Relaxed structures from a DFT study of these cases:
- an N vacancy with added 2 F near the interface of Al2O3 on GaN(0001)
- an N vacancy near the interface of Al2O3 on GaN(0001)

They can include metastable forms and reference structures, such as a clean host or a free molecule. Learned potentials proposed many of the starting structures, and made any amorphous part.

A periodic cell (Al52F2Ga75H4N74O79, charge +2, net moment 1 μB), relaxed in r2SCAN:
286
Lattice="11.4785 0 0 -0.4415 11.47 0 -0.3313 -0.3754 23.6772" pbc="T T T"
N 7.85 5.489 0.036
N 0.788 10.079 0.04
N 8.727 2.452 0.108
N 2.52 3.998 0.059
N 10.943 4.778 0.105
N 6.955 8.547 0.15
N 6.529 0.165 0.225
N 0.326 1.679 0.174
N 4.744 6.256 0.168
N 1.676 7.055 0.247
N 3.898 9.355 0.179
N 10.033 7.829 0.299
N 9.144 10.889 0.28
Ga 5.147 1.475 0.657
Ga 2.148 2.187 0.673
Ga 10.466 3.002 0.745
Ga 7.342 3.732 0.663
Ga 4.302 4.459 0.73
Ga 2.538 10.619 0.727
Ga 8.288 0.727 0.84
Ga 1.214 5.233 0.775
Ga 9.566 5.997 0.782
Ga 6.548 6.745 0.762
Ga 3.473 7.566 0.804
Ga 0.333 8.35 0.823
Ga 5.659 9.821 0.812
Ga 10.956 11.331 0.782
Ga 8.673 9.085 0.875
N 5.178 1.43 2.655
N 2.104 2.184 2.651
N 10.492 2.956 2.702
N 7.388 3.72 2.67
N 4.304 4.477 2.696
N 1.219 5.249 2.729
N 9.6 6.005 2.737
N 6.526 6.778 2.726
N 3.43 7.55 2.75
N 2.535 10.61 2.696
N 10.944 11.364 2.729
N 8.278 0.681 2.772
N 0.346 8.318 2.765
N 8.712 9.085 2.802
N 5.643 9.844 2.754
Ga 3.427 0.921 3.326
Ga 0.347 1.684 3.341
Ga 5.637 3.2 3.322
Ga 2.549 3.952 3.325
Ga 4.763 6.256 3.337
Ga 6.502 0.172 3.36
Ga 8.72 2.471 3.358
Ga 10.925 4.732 3.354
Ga 7.835 5.486 3.354
Ga 1.666 7.028 3.376
Ga 10.045 7.79 3.369
Ga 6.952 8.557 3.402
Ga 3.866 9.348 3.354
Ga 0.79 10.105 3.382
Ga 9.173 10.873 3.392
N 6.51 0.168 5.31
N 3.418 0.916 5.289
N 0.338 1.677 5.302
N 8.725 2.453 5.315
N 5.637 3.21 5.285
N 2.546 3.948 5.281
N 10.909 4.726 5.305
N 7.84 5.505 5.31
N 4.761 6.271 5.293
N 1.654 7.022 5.342
N 10.041 7.794 5.321
N 6.959 8.572 5.348
N 3.863 9.348 5.308
N 0.776 10.101 5.327
N 9.176 10.864 5.342
Ga 5.176 1.436 5.939
Ga 7.397 3.726 5.949
Ga 4.308 4.486 5.911
Ga 1.202 5.196 5.895
Ga 3.448 7.559 5.902
Ga 0.31 8.328 5.935
Ga 11.378 -0.094 5.987
Ga 8.278 0.667 5.957
Ga 2.095 2.176 5.956
Ga 10.491 2.941 5.96
Ga 9.598 6.016 5.961
Ga 6.523 6.782 5.955
Ga 8.734 9.078 5.983
Ga 5.629 9.86 5.956
Ga 2.535 10.615 5.964
N -0.082 -0.118 7.942
N 8.285 0.649 7.907
N 5.165 1.441 7.885
N 2.089 2.171 7.918
N 10.501 2.923 7.919
N 7.408 3.731 7.899
N 4.306 4.507 7.86
N 1.189 5.173 7.852
N 9.601 6.021 7.918
N 6.527 6.8 7.904
N 3.428 7.56 7.87
N 0.327 8.304 7.902
N 8.765 9.068 7.938
N 5.627 9.866 7.903
N 2.524 10.607 7.915
Ga 1.65 6.985 8.203
Ga 6.505 0.195 8.548
Ga 8.724 2.431 8.535
Ga 5.628 3.224 8.5
Ga 2.57 3.948 8.5
Ga 10.877 4.716 8.54
Ga 4.757 6.29 8.5
Ga 6.974 8.602 8.528
Ga 3.86 9.354 8.53
Ga 3.418 0.91 8.574
Ga 0.337 1.649 8.615
Ga 7.838 5.519 8.567
Ga 10.074 7.776 8.623
Ga 0.784 10.062 8.611
Ga 9.186 10.863 8.585
F 1.49 6.649 10.09
N 5.618 3.265 10.423
N 4.748 6.339 10.433
N 6.486 0.276 10.491
N 3.398 0.911 10.527
N 8.719 2.438 10.468
N 2.606 3.951 10.469
N 10.817 4.702 10.517
N 7.818 5.534 10.532
N 6.98 8.66 10.461
N 3.879 9.42 10.465
N 9.208 10.879 10.532
N 0.334 1.639 10.613
N 10.105 7.756 10.593
N 0.791 10.034 10.57
Ga 1.135 4.981 10.99
Ga 7.384 3.713 11.052
Ga 4.369 4.557 11.085
Ga 6.536 6.861 11.121
Ga 8.748 9.115 11.138
Ga 5.666 9.967 11.07
Ga 8.27 0.671 11.188
Ga 5.135 1.531 11.169
Ga 2.125 2.178 11.192
Ga 10.435 2.893 11.154
Ga 3.721 7.723 11.234
Ga 2.532 10.611 11.223
Ga -0.086 -0.171 11.302
Ga 9.538 6.015 11.321
Ga 0.189 8.458 11.52
F 1.968 7.813 11.943
H 8.312 0.601 12.719
O 1.06 5.095 12.791
O 4.747 1.962 12.937
O 7.319 3.346 12.865
O 4.824 4.787 12.903
O 6.685 7.386 12.875
O 5.387 10.039 12.883
O 1.839 2.51 13
O 4.153 7.528 12.97
O 9.064 9.001 12.962
O 10.396 3.019 13.078
O -0.217 10.654 13.078
O 2.575 10.812 13.096
O 9.085 6.113 13.172
O 0.02 7.846 13.312
Al 5.617 3.304 13.75
Al 8.216 7.664 13.729
Al 0.511 3.628 13.804
Al 8.725 2.914 13.904
Al 0.86 6.424 13.949
Al 5.429 8.445 13.863
Al 4.144 6.069 13.953
Al 4.185 10.912 13.952
Al 10.54 9.221 14.181
Al 1.152 11.112 14.347
Al 2.88 2.395 14.466
O 2.491 6.218 14.679
O 8.665 1.334 14.754
O -0.228 5.224 14.841
O 6.991 8.62 14.906
O 5.546 0.515 15.003
O 4.14 3.606 14.975
Al 9.385 5.727 14.971
O 4.338 9.451 14.993
O 3.067 0.738 15.187
O 0.437 0.782 15.174
O 6.676 2.99 15.218
O 8.985 4.023 15.196
O 5.11 6.798 15.196
O 9.587 7.64 15.153
O 1.408 3.14 15.316
O 0.702 9.599 15.259
O 9.444 10.284 15.275
Al 10.166 0.546 15.392
Al 7.039 1.187 15.601
O 7.579 5.959 15.732
Al 7.967 9.657 15.995
Al 6.525 7.319 16.206
Al 7.459 4.232 16.299
Al 2.543 6.555 16.423
Al 4.51 0.87 16.499
Al 0.674 2.041 16.631
Al -0.035 5.178 16.647
O 7.238 11.109 16.576
Al 4.331 3.98 16.709
O 0.81 6.718 16.71
Al 4.133 9.213 16.683
O 10.358 1.576 16.807
O 2.689 8.248 16.83
Al 0.971 8.913 16.874
O 9.822 5.832 16.974
Al 9.579 7.603 17.081
O 6.157 1.477 17.211
O 7.955 8.302 17.152
O 3.807 2.385 17.266
O 5.909 4.525 17.364
O 3.187 5.224 17.383
O 5.362 8.107 17.399
O 10.741 8.882 17.448
O 0.176 3.675 17.511
O 4 10.796 17.48
O 8.507 3.844 17.777
Al 9.505 2.454 18.035
Al 7.117 0.378 18.092
O 1.535 1.414 18.117
O 1.532 9.802 18.453
Al 9.066 5.353 18.719
O 8.492 1.173 18.756
Al 3.287 2.313 18.954
O 9.665 7.181 19.022
Al 5.062 7.686 19.09
Al 10.296 9.357 19.106
Al 1.552 -0.041 19.163
Al 5.878 4.632 19.187
O 5.912 10.794 19.272
O -0.62 11.061 19.273
Al 0.326 3.481 19.371
O 2.158 3.679 19.395
Al 2.905 5.338 19.36
O 4.628 6.01 19.405
O 1.625 6.644 19.413
O 8.701 10.133 19.393
Al 4.1 10.657 19.382
O 10.558 2.224 19.463
O 10.694 4.948 19.502
O 3.737 8.819 19.46
O 3.387 0.595 19.602
Al 9.873 0.521 19.686
O 4.813 3.253 19.663
O 7.518 5.199 19.707
Al 1.925 8.447 19.652
Al -0.229 6.674 19.849
Al 7.124 9.678 19.864
O 6.5 8.088 19.955
O 0.084 8.509 20.092
O 1.575 -0.303 21.125
O 6.72 2.062 21.346
O 0.526 3.599 21.31
O 3.019 5.165 21.301
O 3.974 10.623 21.338
O 9.335 0.644 21.416
Al 5.229 2.926 21.526
O 5.788 4.761 21.533
O 2.022 8.624 21.476
O 3.406 2.28 21.555
O 8.943 3.85 21.578
Al 7.586 5.126 21.632
O 10.781 6.325 21.584
O 7.235 9.758 21.641
Al 3.151 0.452 21.66
O 8.013 6.911 21.736
O 4.824 7.633 21.745
Al 2.231 3.642 21.826
O 10.021 9.266 21.767
Al 0.465 9.582 21.763
Al 8.335 2.13 21.893
Al 10.596 4.512 21.879
Al 6.626 8.066 21.881
Al 4.466 5.891 21.976
Al 3.654 8.993 21.99
Al 9.615 7.53 22.146
Al 8.758 10.482 22.131
H -0.029 1.282 22.829
H 6.233 -0.24 22.88
H 1.343 6.711 22.903
N 3.083 0.502 23.644
N 5.255 2.854 23.647

A periodic cell (Al52F2Ga75H4N74O79, charge +3), relaxed in r2SCAN:
286
Lattice="11.4785 0 0 -0.4415 11.47 0 -0.3313 -0.3754 23.6772" pbc="T T T"
N 7.848 5.49 0.04
N 0.786 10.081 0.041
N 8.723 2.455 0.11
N 2.518 3.998 0.054
N 10.939 4.78 0.095
N 6.527 0.167 0.225
N 0.323 1.681 0.171
N 4.743 6.257 0.165
N 1.675 7.057 0.244
N 6.954 8.549 0.151
N 3.897 9.356 0.175
N 10.03 7.832 0.3
N 9.14 10.892 0.278
Ga 5.142 1.477 0.654
Ga 2.145 2.189 0.667
Ga 10.464 3.007 0.738
Ga 7.338 3.736 0.662
Ga 4.295 4.464 0.725
Ga 2.534 10.62 0.722
Ga 8.284 0.73 0.837
Ga 1.209 5.235 0.766
Ga 9.565 6.001 0.778
Ga 6.544 6.749 0.76
Ga 3.47 7.569 0.798
Ga 0.33 8.353 0.82
Ga 5.655 9.824 0.807
Ga 10.952 11.333 0.778
Ga 8.67 9.089 0.873
N 2.103 2.183 2.648
N 5.177 1.429 2.656
N 10.493 2.957 2.699
N 7.388 3.72 2.67
N 4.303 4.476 2.692
N 1.22 5.249 2.724
N 9.602 6.006 2.735
N 6.527 6.779 2.725
N 3.431 7.55 2.746
N 2.535 10.609 2.694
N 10.944 11.364 2.728
N 8.278 0.681 2.77
N 0.347 8.318 2.764
N 8.713 9.085 2.801
N 5.643 9.844 2.752
Ga 3.426 0.919 3.325
Ga 0.347 1.684 3.339
Ga 5.638 3.198 3.32
Ga 2.548 3.95 3.322
Ga 4.764 6.254 3.335
Ga 6.502 0.171 3.358
Ga 8.722 2.471 3.356
Ga 10.927 4.731 3.353
Ga 7.838 5.486 3.353
Ga 1.667 7.027 3.374
Ga 10.047 7.79 3.368
Ga 6.953 8.556 3.4
Ga 3.867 9.346 3.352
Ga 0.79 10.103 3.381
Ga 9.175 10.873 3.391
N 6.512 0.167 5.308
N 3.419 0.915 5.286
N 0.339 1.677 5.3
N 8.728 2.452 5.312
N 5.639 3.21 5.281
N 2.548 3.948 5.278
N 10.911 4.726 5.303
N 7.843 5.505 5.307
N 4.762 6.27 5.29
N 1.655 7.021 5.339
N 10.043 7.793 5.32
N 6.961 8.572 5.346
N 3.865 9.348 5.305
N 0.777 10.101 5.326
N 9.178 10.864 5.341
Ga 5.175 1.437 5.938
Ga 7.398 3.728 5.948
Ga 4.308 4.487 5.911
Ga 1.203 5.197 5.897
Ga 3.448 7.559 5.902
Ga 0.312 8.328 5.939
Ga 11.379 -0.093 5.99
Ga 8.278 0.668 5.957
Ga 2.096 2.177 5.957
Ga 10.492 2.942 5.963
Ga 9.6 6.017 5.963
Ga 6.524 6.782 5.955
Ga 8.735 9.079 5.985
Ga 5.629 9.86 5.957
Ga 2.535 10.615 5.966
N -0.077 -0.119 7.943
N 8.29 0.647 7.905
N 5.169 1.438 7.881
N 2.093 2.17 7.916
N 10.507 2.921 7.919
N 7.414 3.729 7.894
N 4.31 4.505 7.857
N 1.193 5.171 7.851
N 9.607 6.019 7.917
N 6.532 6.797 7.901
N 3.433 7.558 7.867
N 0.332 8.302 7.903
N 8.77 9.065 7.937
N 5.631 9.863 7.9
N 2.527 10.604 7.913
Ga 1.655 6.982 8.209
Ga 6.51 0.191 8.548
Ga 8.73 2.429 8.538
Ga 5.635 3.221 8.499
Ga 2.574 3.945 8.506
Ga 10.883 4.715 8.546
Ga 4.762 6.287 8.502
Ga 6.979 8.598 8.531
Ga 3.863 9.35 8.533
Ga 3.423 0.906 8.579
Ga 0.343 1.647 8.622
Ga 7.845 5.516 8.571
Ga 10.08 7.774 8.63
Ga 0.788 10.059 8.618
Ga 9.192 10.86 8.589
F 1.515 6.641 10.091
N 5.625 3.263 10.418
N 4.753 6.336 10.432
N 6.494 0.27 10.487
N 3.403 0.909 10.526
N 8.725 2.434 10.467
N 2.612 3.947 10.47
N 10.824 4.702 10.517
N 7.825 5.532 10.531
N 6.985 8.657 10.46
N 3.882 9.417 10.463
N 9.215 10.876 10.532
N 0.341 1.639 10.616
N 10.111 7.756 10.595
N 0.794 10.036 10.571
Ga 1.142 4.979 10.997
Ga 7.389 3.713 11.054
Ga 4.374 4.554 11.088
Ga 6.539 6.857 11.126
Ga 8.75 9.112 11.145
Ga 5.669 9.963 11.073
Ga 8.274 0.67 11.188
Ga 5.141 1.529 11.167
Ga 2.132 2.176 11.202
Ga 10.44 2.894 11.16
Ga 3.722 7.719 11.235
Ga 2.535 10.608 11.229
Ga -0.08 -0.169 11.31
Ga 9.544 6.015 11.329
Ga 0.19 8.464 11.533
F 1.969 7.825 11.939
H 8.323 0.583 12.719
O 1.061 5.098 12.794
O 4.761 1.957 12.928
O 7.324 3.342 12.862
O 4.832 4.784 12.9
O 6.689 7.385 12.874
O 5.39 10.033 12.882
O 1.84 2.513 13.007
O 4.154 7.52 12.968
O 9.068 8.999 12.963
O 10.395 3.021 13.077
O -0.212 10.653 13.078
O 2.578 10.814 13.097
O 9.086 6.112 13.173
O 0.023 7.846 13.318
Al 5.619 3.299 13.748
Al 8.217 7.664 13.734
Al 0.506 3.634 13.809
Al 8.724 2.916 13.907
Al 5.429 8.437 13.868
Al 4.19 10.907 13.95
Al 4.146 6.063 13.954
Al 0.862 6.425 13.958
Al 10.543 9.219 14.191
Al 1.154 11.115 14.354
Al 2.867 2.4 14.483
O 8.663 1.33 14.745
O 2.495 6.215 14.682
O -0.229 5.222 14.841
O 6.993 8.62 14.906
O 5.543 0.515 15
O 4.138 3.607 14.971
Al 9.385 5.726 14.974
O 4.337 9.448 14.991
O 3.061 0.74 15.191
O 0.434 0.784 15.178
O 6.678 2.99 15.214
O 8.987 4.022 15.2
O 5.115 6.8 15.191
O 9.589 7.639 15.155
O 1.399 3.145 15.324
O 0.702 9.601 15.261
O 9.445 10.283 15.277
Al 10.163 0.546 15.394
Al 7.037 1.185 15.598
O 7.582 5.961 15.732
Al 7.966 9.659 15.997
Al 6.528 7.32 16.208
Al 7.458 4.233 16.297
Al 2.544 6.557 16.424
Al 4.508 0.87 16.496
Al 0.666 2.044 16.636
Al -0.034 5.178 16.647
O 7.238 11.112 16.575
Al 4.327 3.982 16.706
O 0.809 6.721 16.7
Al 4.133 9.213 16.682
O 10.351 1.581 16.808
O 2.689 8.248 16.836
Al 0.97 8.912 16.875
O 9.824 5.83 16.98
Al 9.578 7.602 17.083
O 6.152 1.479 17.207
O 7.955 8.304 17.154
O 3.802 2.387 17.259
O 5.905 4.529 17.356
O 3.183 5.223 17.386
O 5.361 8.106 17.399
O 10.74 8.881 17.449
O 0.174 3.681 17.521
O 3.997 10.797 17.48
O 8.5 3.846 17.78
Al 9.494 2.454 18.038
Al 7.111 0.38 18.09
O 1.534 1.422 18.124
O 1.53 9.804 18.455
Al 9.063 5.352 18.721
O 8.483 1.173 18.761
Al 3.273 2.31 18.942
O 9.662 7.177 19.025
Al 5.06 7.686 19.089
Al 10.295 9.363 19.103
Al 1.549 -0.04 19.164
Al 5.873 4.634 19.176
O 5.909 10.794 19.27
O -0.623 11.066 19.27
Al 0.321 3.477 19.375
O 2.155 3.679 19.408
Al 2.9 5.34 19.357
O 4.624 6.011 19.41
O 1.617 6.645 19.41
O 8.702 10.134 19.404
Al 4.097 10.659 19.379
O 10.55 2.224 19.464
O 10.682 4.942 19.529
O 3.735 8.819 19.469
O 3.384 0.597 19.605
Al 9.869 0.522 19.687
O 4.81 3.254 19.657
O 7.51 5.201 19.706
Al 1.921 8.447 19.651
Al -0.233 6.677 19.852
Al 7.12 9.679 19.863
O 6.497 8.088 19.955
O 0.079 8.514 20.095
O 1.571 -0.3 21.128
O 0.52 3.588 21.315
O 3.011 5.17 21.303
O 3.974 10.627 21.34
O 9.331 0.648 21.42
O 6.707 2.054 21.359
Al 5.22 2.929 21.509
O 5.783 4.757 21.54
O 2.017 8.624 21.478
O 3.408 2.281 21.561
O 8.931 3.851 21.579
Al 7.579 5.128 21.621
O 10.783 6.333 21.591
O 7.229 9.759 21.642
Al 3.151 0.454 21.651
O 8.009 6.911 21.74
O 4.824 7.634 21.75
Al 2.228 3.641 21.811
O 10.019 9.269 21.774
Al 0.461 9.582 21.757
Al 8.329 2.132 21.888
Al 10.59 4.515 21.855
Al 6.623 8.067 21.874
Al 4.464 5.893 21.966
Al 3.651 8.995 21.979
Al 9.612 7.534 22.143
Al 8.752 10.484 22.125
H -0.032 1.285 22.826
H 6.227 -0.234 22.879
H 1.339 6.715 22.9
N 3.08 0.502 23.644
N 5.254 2.854 23.651

A periodic cell (Al52F2Ga75H4N74O79, charge +1), relaxed in HSE06:
286
Lattice="11.4785 0 0 -0.4415 11.47 0 -0.3313 -0.3754 23.6772" pbc="T T T"
N 8.743 2.47 0.124
N 2.525 4.01 0.07
N 10.953 4.796 0.148
N 7.861 5.506 0.052
N 0.796 10.094 0.053
N 6.541 0.181 0.24
N 0.336 1.7 0.199
N 4.752 6.272 0.193
N 6.964 8.563 0.16
N 3.908 9.367 0.204
N 1.684 7.069 0.268
N 10.04 7.846 0.303
N 9.157 10.912 0.268
Ga 5.161 1.49 0.675
Ga 2.159 2.203 0.698
Ga 7.354 3.749 0.684
Ga 4.309 4.472 0.748
Ga 2.548 10.634 0.744
Ga 10.476 3.018 0.783
Ga 1.23 5.248 0.805
Ga 9.573 6.018 0.811
Ga 6.561 6.761 0.781
Ga 3.48 7.579 0.83
Ga 0.34 8.363 0.84
Ga 5.673 9.838 0.829
Ga 10.964 11.349 0.795
Ga 8.301 0.741 0.852
Ga 8.684 9.107 0.879
N 5.184 1.454 2.667
N 2.108 2.212 2.673
N 10.498 2.985 2.733
N 7.394 3.743 2.685
N 4.304 4.496 2.713
N 6.535 6.798 2.741
N 2.54 10.635 2.708
N 10.948 11.389 2.74
N 8.288 0.706 2.78
N 1.226 5.271 2.752
N 9.608 6.026 2.76
N 3.437 7.57 2.768
N 0.35 8.339 2.778
N 8.719 9.108 2.804
N 5.652 9.866 2.764
Ga 3.43 0.95 3.335
Ga 5.638 3.227 3.332
Ga 4.768 6.276 3.349
Ga 6.508 0.197 3.361
Ga 0.35 1.71 3.359
Ga 8.723 2.497 3.375
Ga 2.549 3.983 3.355
Ga 10.936 4.763 3.386
Ga 7.841 5.51 3.371
Ga 1.67 7.052 3.391
Ga 10.046 7.815 3.381
Ga 6.957 8.58 3.406
Ga 3.872 9.372 3.355
Ga 0.792 10.129 3.386
Ga 9.175 10.896 3.397
N 6.515 0.194 5.311
N 3.421 0.949 5.299
N 0.338 1.709 5.323
N 8.732 2.484 5.336
N 5.638 3.239 5.296
N 2.537 3.988 5.32
N 10.931 4.763 5.346
N 7.851 5.529 5.329
N 4.767 6.287 5.305
N 10.043 7.816 5.333
N 3.872 9.372 5.305
N 0.776 10.126 5.331
N 9.175 10.888 5.349
N 1.661 7.05 5.353
N 6.962 8.595 5.353
Ga 5.187 1.46 5.933
Ga 4.309 4.506 5.927
Ga 3.458 7.58 5.897
Ga 0.317 8.345 5.936
Ga 5.637 9.885 5.948
Ga 2.543 10.636 5.943
Ga 11.378 -0.071 5.981
Ga 8.281 0.693 5.955
Ga 2.098 2.207 5.967
Ga 10.498 2.98 5.981
Ga 7.398 3.752 5.956
Ga 1.215 5.251 5.96
Ga 9.609 6.04 5.985
Ga 6.53 6.804 5.955
Ga 8.737 9.1 5.98
N -0.093 -0.088 7.943
N 8.28 0.682 7.909
N 5.176 1.467 7.88
N 2.086 2.206 7.938
N 7.396 3.762 7.911
N 4.292 4.519 7.882
N 6.531 6.822 7.909
N 3.454 7.585 7.851
N 0.322 8.329 7.894
N 8.756 9.094 7.938
N 5.632 9.898 7.898
N 2.533 10.624 7.89
N 10.505 2.982 7.951
N 1.209 5.265 7.961
N 9.613 6.046 7.951
Ga 1.681 7.079 8.301
Ga 3.431 0.925 8.53
Ga 8.716 2.466 8.527
Ga 5.618 3.244 8.509
Ga 4.761 6.301 8.485
Ga 6.964 8.629 8.52
Ga 3.87 9.371 8.507
Ga 6.501 0.218 8.55
Ga 0.324 1.683 8.598
Ga 2.554 3.986 8.551
Ga 10.904 4.772 8.614
Ga 7.842 5.545 8.568
Ga 10.071 7.816 8.626
Ga 0.789 10.085 8.562
Ga 9.168 10.887 8.566
F 1.834 7.329 10.218
N 5.595 3.267 10.443
N 4.745 6.311 10.423
N 3.862 9.376 10.448
N 6.462 0.272 10.502
N 3.435 0.877 10.476
N 8.681 2.46 10.456
N 2.585 3.917 10.522
N 7.815 5.556 10.536
N 6.941 8.679 10.457
N 0.806 10.04 10.502
N 9.169 10.893 10.525
N 0.306 1.652 10.609
N 10.848 4.754 10.604
N 10.071 7.811 10.592
Ga 7.361 3.74 11.046
Ga 2.144 2.097 11.111
Ga 4.343 4.554 11.11
Ga 6.504 6.874 11.08
Ga 3.62 7.646 11.144
Ga 8.696 9.127 11.129
Ga 5.614 9.964 11.092
Ga 2.541 10.59 11.149
Ga 8.241 0.692 11.185
Ga 5.125 1.533 11.178
Ga 10.377 2.906 11.172
Ga -0.544 11.283 11.183
Ga 1.12 4.764 11.324
Ga 9.53 6.07 11.331
Ga 0.069 8.592 11.607
F 2.025 6.198 12.22
H 8.237 0.611 12.726
O 6.539 7.389 12.842
O 1.969 2.068 12.942
O 7.246 3.366 12.856
O 4.726 4.805 12.946
O 3.922 7.628 12.931
O 5.292 10.071 12.898
O -0.216 10.222 12.853
O 4.684 1.989 12.968
O 8.999 8.917 12.95
O 2.519 10.718 13.024
O 10.22 2.727 13.055
O 0.776 4.365 13.078
O 8.998 6.133 13.168
O 0.145 7.622 13.21
Al 8.073 7.634 13.702
Al 0.469 2.665 13.784
Al 5.588 3.338 13.771
Al 0.875 6.036 13.815
Al 5.31 8.463 13.841
Al 8.613 2.903 13.934
Al 4.01 6.142 13.904
Al 4.066 10.924 14.014
Al 1.06 10.987 14.131
Al 10.482 9.051 14.193
O 0.189 0.823 14.334
Al 3.056 2.204 14.359
O 8.62 1.347 14.84
O 2.426 6.076 14.756
Al 9.383 5.775 14.94
O 6.94 8.622 14.864
O 5.502 0.547 15.008
O 4.171 3.478 15.021
O -0.308 5.493 15.015
O 4.3 9.47 15.017
O 3.088 0.544 15.138
O 5.05 6.878 15.092
Al 10.172 0.558 15.23
O 6.716 2.993 15.197
O 8.983 4.065 15.163
O 9.538 7.689 15.162
O 0.595 9.618 15.242
O 9.427 10.301 15.206
O 1.498 2.794 15.303
Al 6.998 1.176 15.612
O 7.523 5.976 15.695
Al 7.955 9.651 15.925
Al 6.467 7.336 16.153
Al 7.475 4.247 16.287
Al 4.513 0.836 16.543
Al 2.466 6.534 16.466
O 7.158 11.055 16.522
O 10.626 1.572 16.647
Al 4.309 3.935 16.732
Al -0.125 5.33 16.735
Al 4.101 9.196 16.697
Al 0.835 2.244 16.837
O 2.65 8.251 16.761
Al 0.919 8.883 16.875
O 0.783 6.801 16.98
O 9.702 5.89 17.066
Al 9.515 7.659 17.134
O 7.894 8.333 17.127
O 6.157 1.46 17.228
O 3.786 2.341 17.323
O 5.907 4.49 17.363
O 3.18 5.207 17.402
O 5.317 8.058 17.385
O 0.245 3.798 17.525
O 10.683 8.946 17.453
O 4.019 10.772 17.515
O 8.56 3.793 17.738
Al 9.608 2.408 17.875
Al 7.145 0.336 18.052
O 1.567 1.44 18.236
O 1.529 9.788 18.452
O 8.609 1.104 18.555
Al 9.053 5.325 18.734
Al 3.316 2.307 19.045
O 9.673 7.273 19.082
Al 5.069 7.679 19.093
Al 1.571 -0.069 19.214
Al 5.882 4.627 19.187
Al 10.291 9.338 19.151
O 5.947 10.813 19.285
O -0.605 11.056 19.306
O 10.585 2.244 19.366
Al 0.32 3.54 19.429
O 2.161 3.688 19.439
Al 2.924 5.339 19.398
O 4.645 6.004 19.406
O 8.71 10.149 19.426
Al 4.134 10.648 19.409
O 10.696 4.997 19.479
O 1.659 6.643 19.502
O 3.749 8.819 19.453
O 3.421 0.569 19.633
Al 9.89 0.533 19.658
O 4.825 3.262 19.69
O 7.525 5.178 19.701
Al 1.942 8.449 19.673
Al -0.217 6.703 19.866
Al 7.137 9.682 19.883
O 6.496 8.102 19.959
O 0.119 8.524 20.119
O 1.6 -0.305 21.143
O 6.747 2.109 21.346
O 0.513 3.634 21.326
O 3.054 5.154 21.327
O 9.328 0.677 21.38
O 4.004 10.614 21.359
O 3.405 2.279 21.541
O 2.046 8.642 21.495
Al 5.25 2.951 21.57
O 8.966 3.875 21.596
O 5.804 4.782 21.551
O 10.78 6.334 21.596
Al 3.176 0.445 21.686
Al 7.595 5.135 21.668
O 8.015 6.92 21.736
O 7.25 9.762 21.651
Al 2.238 3.649 21.844
O 4.833 7.638 21.756
O 10.033 9.278 21.763
Al 0.485 9.586 21.787
Al 8.35 2.158 21.922
Al 6.632 8.076 21.903
Al 10.601 4.542 21.953
Al 4.483 5.899 22.014
Al 3.669 8.997 22.027
Al 8.772 10.506 22.118
Al 9.615 7.545 22.154
H 6.244 -0.23 22.899
H -0.022 1.31 22.857
H 1.354 6.723 22.927
N 3.094 0.518 23.657
N 5.262 2.871 23.656
